Relaxed point defects in TeSeBe2 (Pmc21)

Each is one defect in a periodic cell, named by the atoms that it adds and removes. Nearby atoms may have rearranged, and its site needn't be the most stable one. Unless it was free, the lattice is the bulk crystal's, which may come from another functional.

Sb in place of one Te atom (Be24SbSe12Te11, charge +1), loosely relaxed in r2SCAN+rVV10:
48
Lattice="3.8075 -6.5846 6.277 3.8075 -6.5846 -6.277 7.615 6.5846 0" pbc="T T T"
Be 5.706 -7.575 -3.999
Be 9.525 -1.003 -3.998
Be 3.818 -4.509 -3.754
Be 7.577 -4.498 -3.784
Se 5.715 -5.533 -3.089
Se 9.513 -5.515 -3.139
Te 3.818 -2.161 -3.105
Te 7.615 -2.16 -3.111
Te 11.424 -2.187 -3.131
Se 9.537 1.035 -3.096
Be 13.338 -5.821 -1.026
Be 9.588 -5.584 -0.908
Be 5.628 0.939 -0.901
Be 9.509 0.959 -0.853
Be 5.745 -5.578 -0.849
Be 11.369 -8.662 -0.704
Be 7.614 -8.61 -0.716
Be 3.801 -2.101 -0.694
Be 7.62 -2.065 -0.691
Be 11.476 -2.051 -0.717
Be 7.616 4.421 -0.714
Se 13.342 -7.732 0.009
Se 5.729 -7.616 0.008
Se 9.531 -7.592 0.009
Te 3.802 -4.415 0.017
Te 7.684 -4.389 0.017
Te 11.672 -4.39 0.041
Se 1.874 -1.135 0.02
Se 5.68 -1.074 0.013
Se 9.54 -1.098 -0.001
Te 7.535 2.119 0.022
Te 3.557 2.171 0.037
Sb 7.697 -10.894 0.111
Be 5.722 -7.603 2.246
Be 9.523 -1.041 2.236
Be 9.52 -7.572 2.271
Be 5.71 -0.992 2.263
Be 3.821 -4.487 2.431
Be 7.631 -4.5 2.444
Be 7.606 2.073 2.448
Be 11.468 -4.527 2.495
Se 5.711 -5.543 3.087
Se 9.522 -5.517 3.139
Te 3.811 -2.16 3.141
Te 11.429 -2.19 3.141
Se 9.534 1.023 3.089
Te 7.608 -2.175 3.162
Be 5.549 -5.806 5.26

Sb in place of one Te atom (Be48SbSe24Te23, charge -1), relaxed in r2SCAN+rVV10:
96
Lattice="0 -13.1693 0 11.4225 -6.5846 0 0 -6.5846 12.5539" pbc="T T T"
Se 1.915 -14.247 0.002
Se 5.712 -14.24 0.005
Se 9.515 -14.232 -0.001
Sb 0.001 -11.003 0.002
Te 3.806 -11.012 0.004
Te 7.616 -11.004 0.009
Se 5.71 -7.655 0.005
Se 9.505 -7.661 0.001
Se 1.908 -7.648 0
Te 0.002 -4.414 0.005
Te 3.804 -4.417 0.009
Te 7.613 -4.423 0.005
Be 9.526 -14.157 2.248
Be 1.903 -14.143 2.249
Be 1.893 -7.571 2.248
Be 9.517 -7.56 2.249
Be 5.713 -14.16 2.257
Be 5.705 -7.575 2.257
Be 7.622 -17.68 2.432
Be 11.421 -17.678 2.377
Be 3.799 -11.096 2.431
Be 7.615 -11.088 2.437
Be 11.421 -11.082 2.433
Be 3.805 -4.503 2.437
Te 3.805 -15.335 3.144
Te 7.62 -15.336 3.142
Se 5.713 -12.101 3.141
Se 9.519 -12.097 3.141
Te 3.8 -8.752 3.141
Te 7.615 -8.749 3.144
Se 1.901 -5.51 3.141
Se 5.709 -5.516 3.141
Te 0 -2.161 3.142
Se 9.513 -18.685 3.156
Te 11.421 -15.339 3.15
Se 1.908 -12.099 3.155
Be 5.712 -18.766 5.393
Be 9.514 -18.771 5.392
Be 1.908 -12.185 5.391
Be 5.713 -12.182 5.392
Be 9.519 -12.183 5.392
Be 1.903 -5.597 5.392
Be 0.001 -15.253 5.57
Be 3.808 -15.252 5.572
Be 7.615 -15.251 5.57
Be 0.001 -8.661 5.567
Be 3.807 -8.667 5.569
Be 7.614 -8.666 5.572
Se 9.517 -20.828 6.277
Te 3.808 -17.588 6.28
Te 7.613 -17.586 6.286
Te 11.421 -17.587 6.285
Se 1.906 -14.242 6.276
Se 5.71 -14.24 6.279
Se 9.515 -14.241 6.276
Te 3.809 -11.003 6.286
Te 7.615 -11.002 6.279
Te 11.421 -11.004 6.281
Se 1.908 -7.655 6.276
Se 5.71 -7.655 6.28
Be 5.715 -20.744 8.538
Be 9.525 -20.741 8.532
Be 1.895 -14.156 8.531
Be 5.704 -14.159 8.538
Be 9.516 -14.146 8.53
Be 1.904 -7.561 8.531
Be -0.001 -17.671 8.724
Be 3.8 -17.677 8.711
Be 7.613 -17.672 8.715
Be 11.421 -17.665 8.713
Be 3.808 -11.086 8.715
Be 7.621 -11.092 8.711
Te 7.619 -21.92 9.422
Se 1.911 -18.684 9.406
Se 5.711 -18.684 9.417
Se 9.517 -18.68 9.419
Te 0 -15.328 9.418
Te 3.801 -15.336 9.421
Te 7.615 -15.333 9.418
Se 1.904 -12.095 9.418
Se 5.71 -12.099 9.417
Se 9.511 -12.1 9.406
Te -0.001 -8.743 9.422
Te 3.805 -8.748 9.42
Be 5.711 -18.762 11.68
Be 9.519 -18.77 11.68
Be 1.862 -18.746 11.684
Be 1.906 -12.187 11.679
Be 5.711 -12.177 11.681
Be 9.561 -12.159 11.684
Be 7.622 -21.838 11.861
Be 0.001 -15.308 11.87
Be 3.802 -15.256 11.861
Be 7.618 -15.251 11.857
Be -0.001 -8.651 11.861
Be 3.804 -8.665 11.858

Sb in place of one Te atom (Be48SbSe24Te23, atomic moments summing to 0.6 μB), relaxed in r2SCAN+rVV10:
96
Lattice="0 -13.1693 0 11.4225 -6.5846 0 0 -6.5846 12.5539" pbc="T T T"
Te 7.702 -17.582 0.013
Se 5.709 -14.237 0.002
Se 9.513 -14.216 0.001
Te 3.716 -11.004 0.011
Te 7.581 -11.001 0.007
Se 5.712 -7.652 0.002
Se 9.519 -7.68 0.002
Se 1.91 -7.633 0.001
Te -0.001 -4.426 0.008
Te 3.839 -4.418 0.006
Se 1.904 -1.098 0.004
Sb 0.002 -10.95 0.053
Be 1.903 -14.142 2.26
Be 5.709 -14.15 2.258
Be 9.521 -14.147 2.255
Be 1.898 -7.561 2.255
Be 5.71 -7.564 2.258
Be 9.521 -7.56 2.259
Be 7.635 -17.675 2.447
Be -0.001 -11.082 2.442
Be 3.788 -11.089 2.446
Be 7.61 -11.083 2.438
Be 11.421 -11.079 2.437
Be 3.812 -4.501 2.437
Te 3.806 -15.333 3.14
Te 7.616 -15.333 3.139
Se 5.705 -12.091 3.14
Se 9.516 -12.09 3.142
Te 3.803 -8.746 3.139
Te 7.616 -8.746 3.141
Se 1.905 -5.503 3.142
Se 5.718 -5.507 3.141
Te 0.002 -2.157 3.148
Se 9.519 -18.687 3.169
Te 11.421 -15.322 3.16
Se 1.904 -12.099 3.168
Be 5.715 -18.769 5.396
Be 9.516 -18.773 5.41
Be 1.907 -12.189 5.409
Be 5.709 -12.185 5.395
Be 9.516 -12.183 5.395
Be 1.907 -5.598 5.395
Be 3.81 -15.252 5.572
Be 7.61 -15.252 5.57
Be 0.001 -15.247 5.577
Be 0.001 -8.659 5.578
Be 3.813 -8.668 5.57
Be 7.614 -8.665 5.573
Se 9.515 -20.83 6.284
Te 3.81 -17.587 6.285
Te 7.611 -17.586 6.293
Se 1.909 -14.246 6.284
Se 5.71 -14.24 6.286
Se 9.512 -14.243 6.275
Te -0.001 -11.002 6.289
Te 3.811 -11.002 6.292
Te 7.612 -11.002 6.285
Se 1.911 -7.658 6.276
Se 5.712 -7.655 6.286
Te -0.001 -4.415 6.277
Be 5.709 -20.738 8.538
Be 9.519 -20.737 8.534
Be 1.899 -14.152 8.534
Be 5.709 -14.154 8.538
Be 9.521 -14.163 8.52
Be 1.902 -7.576 8.521
Be 0.001 -17.66 8.708
Be 3.807 -17.67 8.712
Be 7.611 -17.672 8.72
Be 11.421 -17.674 8.715
Be 3.81 -11.089 8.719
Be 7.615 -11.086 8.713
Te 7.614 -21.918 9.424
Te 11.421 -21.909 9.417
Se 1.902 -18.693 9.396
Se 5.703 -18.682 9.429
Se 9.513 -18.68 9.424
Te 3.805 -15.334 9.425
Te 7.614 -15.335 9.419
Se 1.907 -12.095 9.424
Se 5.719 -12.098 9.43
Se 9.522 -12.11 9.394
Te 0.002 -8.755 9.419
Te 3.807 -8.753 9.42
Be 1.833 -18.843 11.62
Be 9.579 -12.255 11.617
Be 5.669 -18.773 11.673
Be 9.502 -18.763 11.672
Be 1.917 -12.18 11.672
Be 5.751 -12.187 11.674
Be 7.606 -15.257 11.847
Be 0.001 -8.686 11.849
Be 3.816 -8.672 11.848
Be 7.629 -21.824 11.853
Be 11.419 -21.839 11.854
Be 3.792 -15.245 11.854
